Relaxed surfaces of TbRhSb (Pnma)

Miller indices refer to the conventional cell with roughly a = 7.2 Å, b = 4.6 Å, c = 7.8 Å. A slab's termination, or an adsorbate's site, needn't be the most stable one. Unless it was free, the lattice is the bulk crystal's, which may come from another functional.

A (101) slab (8 Rh, 8 Sb and 8 Tb atoms), relaxed in RPBE with the first 12 atoms held:
24
Lattice="4.604 0 0 0 10.7521 0 0 0 24.0391" pbc="T T F"
Rh 3.453 4.356 9.946
Sb 1.151 9.777 9.889
Rh 3.453 8.773 10.827
Tb 3.453 1.127 10.887
Sb 1.151 3.336 10.867
Tb 1.151 6.6 10.992
Tb 3.453 4.152 13.047
Rh 1.151 1.979 13.212
Sb 3.453 7.417 13.172
Tb 1.151 9.625 13.152
Rh 1.151 6.396 14.093
Sb 3.453 0.975 14.15
Sb 3.453 2.307 7.704
Tb 3.453 9.826 7.847
Tb 1.151 4.45 7.925
Sb 3.453 6.565 8.334
Rh 1.151 7.79 8.265
Rh 1.151 1.435 8.757
Rh 3.453 9.317 15.282
Sb 1.151 4.187 15.705
Rh 3.453 2.962 15.774
Tb 3.453 6.302 16.114
Tb 1.151 0.926 16.192
Sb 1.151 8.445 16.335

A (101) slab (8 Rh, 8 Sb and 8 Tb atoms), relaxed in RPBE with the first 12 atoms held:
24
Lattice="4.604 0 0 0 10.7521 0 0 0 24.0391" pbc="T T F"
Sb 3.453 2.307 6.454
Tb 3.453 9.826 6.597
Tb 1.151 4.45 6.675
Rh 1.151 7.79 7.015
Sb 3.453 6.565 7.084
Rh 1.151 1.435 7.507
Sb 1.151 9.777 8.639
Rh 3.453 4.356 8.696
Tb 3.453 1.127 9.637
Sb 1.151 3.336 9.617
Rh 3.453 8.773 9.577
Tb 1.151 6.6 9.742
Tb 3.453 4.205 11.816
Sb 3.453 7.44 11.933
Tb 1.151 9.547 11.861
Rh 1.151 2.108 12.151
Sb 3.453 0.799 12.686
Rh 1.151 6.386 12.826
Rh 3.453 9.298 14.078
Rh 3.453 2.85 14.28
Sb 1.151 4.123 14.425
Tb 1.151 0.857 14.832
Tb 3.453 6.243 14.856
Sb 1.151 8.38 15.086

A (101) slab with H added as an adsorbate (1 H, 16 Rh, 16 Sb and 16 Tb atoms), relaxed in RPBE with the first 24 atoms held:
49
Lattice="9.2079 0 0 0 10.7521 0 0 0 24.0391" pbc="T T F"
Sb 3.453 2.307 6.454
Sb 8.057 2.307 6.454
Tb 3.453 9.826 6.597
Tb 8.057 9.826 6.597
Tb 1.151 4.45 6.675
Tb 5.755 4.45 6.675
Rh 1.151 7.79 7.015
Rh 5.755 7.79 7.015
Sb 3.453 6.565 7.084
Sb 8.057 6.565 7.084
Rh 1.151 1.435 7.507
Rh 5.755 1.435 7.507
Sb 1.151 9.777 8.639
Sb 5.755 9.777 8.639
Rh 3.453 4.356 8.696
Rh 8.057 4.356 8.696
Tb 3.453 1.127 9.637
Tb 8.057 1.127 9.637
Sb 1.151 3.336 9.617
Sb 5.755 3.336 9.617
Rh 3.453 8.773 9.577
Rh 8.057 8.773 9.577
Tb 1.151 6.6 9.742
Tb 5.755 6.6 9.742
Tb 3.453 4.179 11.828
Tb 8.057 4.268 11.796
Sb 3.453 7.414 11.927
Tb 1.175 9.547 11.861
Tb 5.731 9.547 11.861
Sb 8.057 7.52 11.996
Rh 1.151 2.096 12.157
Rh 5.755 2.096 12.157
Sb 8.057 0.804 12.618
Sb 3.453 0.808 12.711
Rh 1.157 6.351 12.806
Rh 5.749 6.351 12.806
Rh 3.453 9.267 14.037
Rh 8.057 2.874 14.197
Rh 8.057 9.446 14.22
Rh 3.453 2.842 14.308
Sb 1.149 4.108 14.441
Sb 5.757 4.108 14.441
Tb 1.084 0.808 14.835
Tb 5.822 0.808 14.835
Tb 3.453 6.196 14.852
Tb 8.057 6.242 14.855
Sb 1.18 8.318 15.064
Sb 5.726 8.318 15.064
H 8.057 10.508 15.513

A (101) slab with H added as an adsorbate (1 H, 16 Rh, 16 Sb and 16 Tb atoms), relaxed in RPBE with the first 24 atoms held:
49
Lattice="9.2079 0 0 0 10.7521 0 0 0 24.0391" pbc="T T F"
Sb 3.453 2.307 6.454
Sb 8.057 2.307 6.454
Tb 3.453 9.826 6.597
Tb 8.057 9.826 6.597
Tb 1.151 4.45 6.675
Tb 5.755 4.45 6.675
Rh 1.151 7.79 7.015
Rh 5.755 7.79 7.015
Sb 3.453 6.565 7.084
Sb 8.057 6.565 7.084
Rh 1.151 1.435 7.507
Rh 5.755 1.435 7.507
Sb 1.151 9.777 8.639
Sb 5.755 9.777 8.639
Rh 3.453 4.356 8.696
Rh 8.057 4.356 8.696
Tb 3.453 1.127 9.637
Tb 8.057 1.127 9.637
Sb 1.151 3.336 9.617
Sb 5.755 3.336 9.617
Rh 3.453 8.773 9.577
Rh 8.057 8.773 9.577
Tb 1.151 6.6 9.742
Tb 5.755 6.6 9.742
Tb 3.453 4.161 11.8
Tb 8.057 4.192 11.803
Sb 3.452 7.417 11.908
Sb 8.058 7.446 11.927
Tb 1.172 9.573 11.882
Tb 5.735 9.574 11.882
Rh 1.154 2.074 12.088
Rh 5.753 2.071 12.088
Sb 8.058 0.799 12.747
Sb 3.453 0.878 12.727
Rh 1.161 6.393 12.837
Rh 5.745 6.396 12.834
Rh 3.452 9.276 14.016
Rh 8.057 9.256 14.064
Rh 8.055 2.868 14.299
Sb 1.18 4.07 14.283
Sb 5.724 4.075 14.28
Rh 3.453 2.713 14.651
Tb 3.453 6.187 14.837
Tb 8.056 6.219 14.837
Tb 5.703 0.841 14.923
Tb 1.202 0.852 14.918
Sb 1.161 8.363 15.075
Sb 5.745 8.364 15.075
H 3.46 1.545 15.886

A (101) slab with CH3 added as an adsorbate (1 C, 3 H, 16 Rh, 16 Sb and 16 Tb atoms), relaxed in RPBE with the first 24 atoms held:
52
Lattice="9.2079 0 0 0 10.7521 0 0 0 24.0391" pbc="T T F"
Sb 3.453 2.307 6.454
Sb 8.057 2.307 6.454
Tb 3.453 9.826 6.597
Tb 8.057 9.826 6.597
Tb 1.151 4.45 6.675
Tb 5.755 4.45 6.675
Rh 1.151 7.79 7.015
Rh 5.755 7.79 7.015
Sb 3.453 6.565 7.084
Sb 8.057 6.565 7.084
Rh 1.151 1.435 7.507
Rh 5.755 1.435 7.507
Sb 1.151 9.777 8.639
Sb 5.755 9.777 8.639
Rh 3.453 4.356 8.696
Rh 8.057 4.356 8.696
Tb 3.453 1.127 9.637
Tb 8.057 1.127 9.637
Sb 1.151 3.336 9.617
Sb 5.755 3.336 9.617
Rh 3.453 8.773 9.577
Rh 8.057 8.773 9.577
Tb 1.151 6.6 9.742
Tb 5.755 6.6 9.742
Tb 3.446 4.143 11.798
Tb 8.049 4.203 11.794
Sb 3.446 7.398 11.895
Sb 8.058 7.458 11.925
Tb 1.185 9.578 11.886
Tb 5.714 9.58 11.881
Rh 5.748 2.052 12.047
Rh 1.183 2.074 12.102
Sb 8.054 0.808 12.723
Sb 3.463 0.907 12.818
Rh 1.155 6.387 12.847
Rh 5.747 6.4 12.824
Rh 3.437 9.252 13.988
Rh 8.044 9.268 14.058
Sb 5.673 4.057 14.214
Rh 8.017 2.878 14.293
Sb 1.157 4.069 14.279
Rh 3.347 2.679 14.801
Tb 3.435 6.203 14.832
Tb 8.035 6.217 14.818
Tb 1.109 0.849 14.916
Tb 5.754 0.832 14.937
Sb 1.146 8.365 15.088
Sb 5.732 8.36 15.071
C 4.083 1.756 16.664
H 4.077 0.647 16.8
H 5.089 2.129 16.981
H 3.416 2.135 17.453

A (101) slab with CH3 added as an adsorbate (1 C, 3 H, 16 Rh, 16 Sb and 16 Tb atoms), relaxed in RPBE with the first 24 atoms held:
52
Lattice="9.2079 0 0 0 10.7521 0 0 0 24.0391" pbc="T T F"
Sb 3.453 2.307 6.454
Sb 8.057 2.307 6.454
Tb 3.453 9.826 6.597
Tb 8.057 9.826 6.597
Tb 1.151 4.45 6.675
Tb 5.755 4.45 6.675
Rh 1.151 7.79 7.015
Rh 5.755 7.79 7.015
Sb 3.453 6.565 7.084
Sb 8.057 6.565 7.084
Rh 1.151 1.435 7.507
Rh 5.755 1.435 7.507
Sb 1.151 9.777 8.639
Sb 5.755 9.777 8.639
Rh 3.453 4.356 8.696
Rh 8.057 4.356 8.696
Tb 3.453 1.127 9.637
Tb 8.057 1.127 9.637
Sb 1.151 3.336 9.617
Sb 5.755 3.336 9.617
Rh 3.453 8.773 9.577
Rh 8.057 8.773 9.577
Tb 1.151 6.6 9.742
Tb 5.755 6.6 9.742
Tb 3.453 4.148 11.797
Tb 8.056 4.194 11.801
Sb 3.453 7.396 11.894
Sb 8.057 7.455 11.926
Tb 1.188 9.579 11.884
Tb 5.718 9.58 11.884
Rh 1.161 2.063 12.071
Rh 5.746 2.059 12.068
Sb 8.058 0.807 12.746
Sb 3.453 0.909 12.789
Rh 1.158 6.389 12.839
Rh 5.748 6.388 12.838
Rh 3.453 9.257 13.983
Rh 8.057 9.26 14.057
Rh 8.056 2.871 14.309
Sb 1.192 4.054 14.256
Sb 5.711 4.053 14.256
Rh 3.45 2.703 14.771
Tb 3.453 6.192 14.824
Tb 8.056 6.215 14.821
Tb 1.18 0.851 14.939
Tb 5.726 0.851 14.938
Sb 1.161 8.365 15.076
Sb 5.744 8.366 15.076
C 3.454 1.512 16.62
H 2.627 0.8 16.894
H 4.317 0.856 16.921
H 3.421 2.285 17.403

A (101) slab with CH3 added as an adsorbate (1 C, 3 H, 16 Rh, 16 Sb and 16 Tb atoms), relaxed in RPBE with the first 24 atoms held:
52
Lattice="9.2079 0 0 0 10.7521 0 0 0 24.0391" pbc="T T F"
Sb 3.453 2.307 6.454
Sb 8.057 2.307 6.454
Tb 3.453 9.826 6.597
Tb 8.057 9.826 6.597
Tb 1.151 4.45 6.675
Tb 5.755 4.45 6.675
Rh 1.151 7.79 7.015
Rh 5.755 7.79 7.015
Sb 3.453 6.565 7.084
Sb 8.057 6.565 7.084
Rh 1.151 1.435 7.507
Rh 5.755 1.435 7.507
Sb 1.151 9.777 8.639
Sb 5.755 9.777 8.639
Rh 3.453 4.356 8.696
Rh 8.057 4.356 8.696
Tb 3.453 1.127 9.637
Tb 8.057 1.127 9.637
Sb 1.151 3.336 9.617
Sb 5.755 3.336 9.617
Rh 3.453 8.773 9.577
Rh 8.057 8.773 9.577
Tb 1.151 6.6 9.742
Tb 5.755 6.6 9.742
Tb 3.502 4.199 11.824
Tb 8.007 4.199 11.824
Sb 3.461 7.435 11.929
Sb 8.049 7.435 11.929
Tb 1.151 9.549 11.872
Tb 5.755 9.588 11.867
Rh 5.755 1.976 12.096
Rh 1.151 2.208 12.094
Sb 3.389 0.808 12.725
Sb 8.121 0.808 12.725
Rh 1.151 6.378 12.794
Rh 5.755 6.364 12.832
Rh 3.459 9.264 14.058
Rh 8.051 9.264 14.058
Rh 3.483 2.883 14.256
Rh 8.027 2.883 14.256
Sb 1.151 4.106 14.322
Sb 5.755 4.163 14.565
Tb 5.755 0.867 14.812
Tb 3.475 6.227 14.874
Tb 8.035 6.227 14.874
Sb 1.151 8.311 14.992
Tb 1.151 0.834 15.147
Sb 5.755 8.387 15.074
C 1.151 1.112 17.524
H 0.266 1.671 17.88
H 2.036 1.671 17.88
H 1.151 0.139 18.049

A (101) slab (16 Rh, 16 Sb and 16 Tb atoms), relaxed in RPBE with the first 24 atoms held:
48
Lattice="9.2079 0 0 0 10.7521 0 0 0 24.0391" pbc="T T F"
Sb 3.453 2.307 6.454
Sb 8.057 2.307 6.454
Tb 3.453 9.826 6.597
Tb 8.057 9.826 6.597
Tb 1.151 4.45 6.675
Tb 5.755 4.45 6.675
Rh 1.151 7.79 7.015
Rh 5.755 7.79 7.015
Sb 3.453 6.565 7.084
Sb 8.057 6.565 7.084
Rh 1.151 1.435 7.507
Rh 5.755 1.435 7.507
Sb 1.151 9.777 8.639
Sb 5.755 9.777 8.639
Rh 3.453 4.356 8.696
Rh 8.057 4.356 8.696
Tb 3.453 1.127 9.637
Tb 8.057 1.127 9.637
Sb 1.151 3.336 9.617
Sb 5.755 3.336 9.617
Rh 3.453 8.773 9.577
Rh 8.057 8.773 9.577
Tb 1.151 6.6 9.742
Tb 5.755 6.6 9.742
Tb 3.453 4.208 11.825
Tb 8.056 4.208 11.824
Sb 3.453 7.443 11.935
Sb 8.057 7.442 11.934
Tb 1.151 9.555 11.866
Tb 5.755 9.555 11.866
Rh 1.151 2.097 12.137
Rh 5.755 2.097 12.137
Sb 3.453 0.811 12.689
Sb 8.057 0.812 12.69
Rh 1.151 6.382 12.82
Rh 5.755 6.382 12.821
Rh 3.453 9.296 14.058
Rh 8.057 9.296 14.058
Rh 3.453 2.856 14.287
Rh 8.057 2.858 14.287
Sb 1.151 4.137 14.451
Sb 5.754 4.137 14.454
Tb 1.151 0.863 14.831
Tb 5.755 0.863 14.83
Tb 3.453 6.25 14.862
Tb 8.057 6.249 14.862
Sb 1.151 8.391 15.079
Sb 5.755 8.391 15.079
